Relaxed crystal structures

Cs2HgBr4 (Pnma), relaxed in r2SCAN+rVV10:
{"group": "Pnma", "cell": {"a": 10.275, "b": 7.82, "c": 13.661}, "sites": [["Cs", "4c", 0.0195, 0.25, 0.1653], ["Cs", "4c", 0.3864, 0.25, 0.9122], ["Hg", "4c", 0.2827, 0.25, 0.5775], ["Br", "4c", 0.0334, 0.25, 0.8976], ["Br", "4c", 0.1776, 0.25, 0.4005], ["Br", "8d", 0.1714, 0.52, 0.6552]]}

Cs2GeBr4 (Cmcm), relaxed in r2SCAN+rVV10:
{"group": "Cmcm", "cell": {"a": 7.75, "b": 7.781, "c": 17.809}, "sites": [["Cs", "8f", 0, 0.2468, 0.1084], ["Ge", "4c", 0, 0.7584, 0.25], ["Br", "8f", 0, 0.2505, 0.5917], ["Br", "8g", 0.2436, 0.9873, 0.25]]}

Cs2GeCl4 (Cmcm), no spin, relaxed in r2SCAN+rVV10:
{"group": "Cmcm", "cell": {"a": 7.504, "b": 7.427, "c": 17.019}, "sites": [["Cs", "8f", 0, 0.2487, 0.1078], ["Ge", "4c", 0, 0.7531, 0.25], ["Cl", "8f", 0, 0.2493, 0.5927], ["Cl", "8g", 0.2309, 0.9762, 0.25]]}

Cs2SnF4 (Cmcm), relaxed in r2SCAN:
{"group": "Cmcm", "cell": {"a": 7.357, "b": 6.772, "c": 14.171}, "sites": [["Cs", "8f", 0, 0.2329, 0.1081], ["Sn", "4c", 0, 0.7243, 0.25], ["F", "8f", 0, 0.2128, 0.594], ["F", "8g", 0.1922, 0.9464, 0.25]]}

CsRbSnF4 (Pnma), relaxed in r2SCAN+rVV10:
{"group": "Pnma", "cell": {"a": 11.951, "b": 5.872, "c": 8.896}, "sites": [["Cs", "4c", 0.3839, 0.25, 0.1682], ["Rb", "4c", 0.3173, 0.25, 0.7196], ["Sn", "4c", 0.0762, 0.25, -0.0191], ["F", "4c", 0.1329, 0.25, 0.2094], ["F", "4c", 0.0753, 0.25, 0.7314], ["F", "8d", 0.2023, 0.0185, -0.0476]]}

CsRbGeF4 (Pnma), relaxed in r2SCAN+rVV10:
{"group": "Pnma", "cell": {"a": 11.308, "b": 5.884, "c": 8.683}, "sites": [["Cs", "4c", 0.4197, 0.25, 0.1368], ["Rb", "4c", 0.306, 0.25, 0.6783], ["Ge", "4c", 0.0832, 0.25, 0.9637], ["F", "4c", 0.1473, 0.25, 0.1682], ["F", "4c", 0.0487, 0.25, 0.6916], ["F", "8d", 0.1925, 0.0279, 0.9156]]}

CsRbSnClF3 (Pnma), relaxed in r2SCAN+rVV10:
{"group": "Pnma", "cell": {"a": 12.665, "b": 6.403, "c": 8.725}, "sites": [["Cs", "4c", 0.3783, 0.25, 0.1568], ["Rb", "4c", 0.2992, 0.25, 0.6909], ["Sn", "4c", 0.0758, 0.25, 0.9955], ["F", "4c", 0.1476, 0.25, 0.2064], ["Cl", "4c", 0.0375, 0.25, 0.6632], ["F", "8d", 0.1872, 0.0342, 0.9364]]}

Cs2SnF4 (Cmcm), relaxed in r2SCAN+rVV10:
{"group": "Cmcm", "cell": {"a": 9.322, "b": 12.393, "c": 5.973}, "sites": [["Cs", "8g", 0.2254, 0.1491, 0.25], ["Sn", "4c", 0, 0.4213, 0.25], ["F", "8f", 0, 0.2987, 0.0205], ["F", "8g", 0.2311, 0.3932, 0.25]]}

Cs2Sn2O3 (Pmmn), relaxed in r2SCAN:
{"group": "Pmmn", "origin": 2, "cell": {"a": 6.252, "b": 8.934, "c": 6.604}, "sites": [["Cs", "2a", 0.25, 0.25, 0.2673], ["Cs", "2b", 0.25, 0.75, 0.2549], ["Sn", "4e", 0.25, 0.0205, 0.7995], ["O", "2a", 0.25, 0.25, 0.7819], ["O", "4c", 0, 0, 0]]}

CsRbSnClF3 (Pnma), relaxed in r2SCAN+rVV10:
{"group": "Pnma", "cell": {"a": 13.487, "b": 6.086, "c": 8.086}, "sites": [["Rb", "4c", 0.2712, 0.25, 0.3798], ["Cs", "4c", 0.3909, 0.25, 0.9224], ["Sn", "4c", 0.0551, 0.25, 1.0869], ["F", "4c", 0.0585, 0.25, 0.348], ["Cl", "4c", 0.1303, 0.25, 0.7522], ["F", "8d", 0.1651, 0.0252, 1.1202]]}

CsKSnF4 (Pnma), relaxed in r2SCAN:
{"group": "Pnma", "cell": {"a": 12.021, "b": 6.163, "c": 8.201}, "sites": [["K", "4c", 0.2834, 0.25, 0.3557], ["Cs", "4c", 0.4016, 0.25, 0.8815], ["Sn", "4c", 0.0719, 0.25, 0.0524], ["F", "4c", 0.0654, 0.25, 0.3283], ["F", "4c", 0.1417, 0.25, 0.8182], ["F", "8d", 0.1942, 0.0273, 0.0996]]}

CsKSnF4 (Pnma), relaxed in r2SCAN+rVV10:
{"group": "Pnma", "cell": {"a": 11.816, "b": 5.968, "c": 8.178}, "sites": [["K", "4c", 0.2882, 0.25, 0.3386], ["Cs", "4c", 0.4017, 0.25, 0.8811], ["Sn", "4c", 0.0707, 0.25, 0.0436], ["F", "4c", 0.0629, 0.25, 0.3192], ["F", "4c", 0.1404, 0.25, 0.8076], ["F", "8d", 0.1964, 0.0227, 0.09]]}

CsKSnClF3 (Pnma), relaxed in r2SCAN+rVV10:
{"group": "Pnma", "cell": {"a": 13.101, "b": 5.962, "c": 8.022}, "sites": [["K", "4c", 0.273, 0.25, 0.3833], ["Cs", "4c", 0.3839, 0.25, 0.9347], ["Sn", "4c", 0.0579, 0.25, 0.0924], ["F", "4c", 0.0699, 0.25, 0.3559], ["Cl", "4c", 0.1252, 0.25, 0.7567], ["F", "8d", 0.1731, 0.0225, 0.1185]]}

CsKSnClF3 (P21/m), relaxed in r2SCAN+rVV10:
{"group": "P2_1/m", "cell": {"a": 7.02, "b": 5.829, "c": 9.142, "beta": 117.98}, "sites": [["K", "2e", 0.5673, 0.25, 0.95], ["Cs", "2e", 0.2043, 0.25, 0.4969], ["Sn", "2e", -0.0142, 0.25, 0.8469], ["F", "2e", 0.8213, 0.25, 0.591], ["Cl", "2e", 0.3715, 0.25, 0.1929], ["F", "4f", 0.1803, 0.0172, 0.8137]]}

CsKSnClF3 (C2/m), relaxed in r2SCAN+rVV10:
{"group": "C2/m", "cell": {"a": 6.697, "b": 6.786, "c": 16.524, "beta": 98.93}, "sites": [["K", "4i", 0.7507, 0, 0.0858], ["Cs", "4i", 0.7119, 0, 0.3911], ["Sn", "4i", 0.3034, 0, 0.1928], ["F", "4i", 0.3256, 0, 0.0699], ["Cl", "4i", 0.2103, 0, 0.3991], ["F", "8j", 0.5767, 0.293, 0.1608]]}
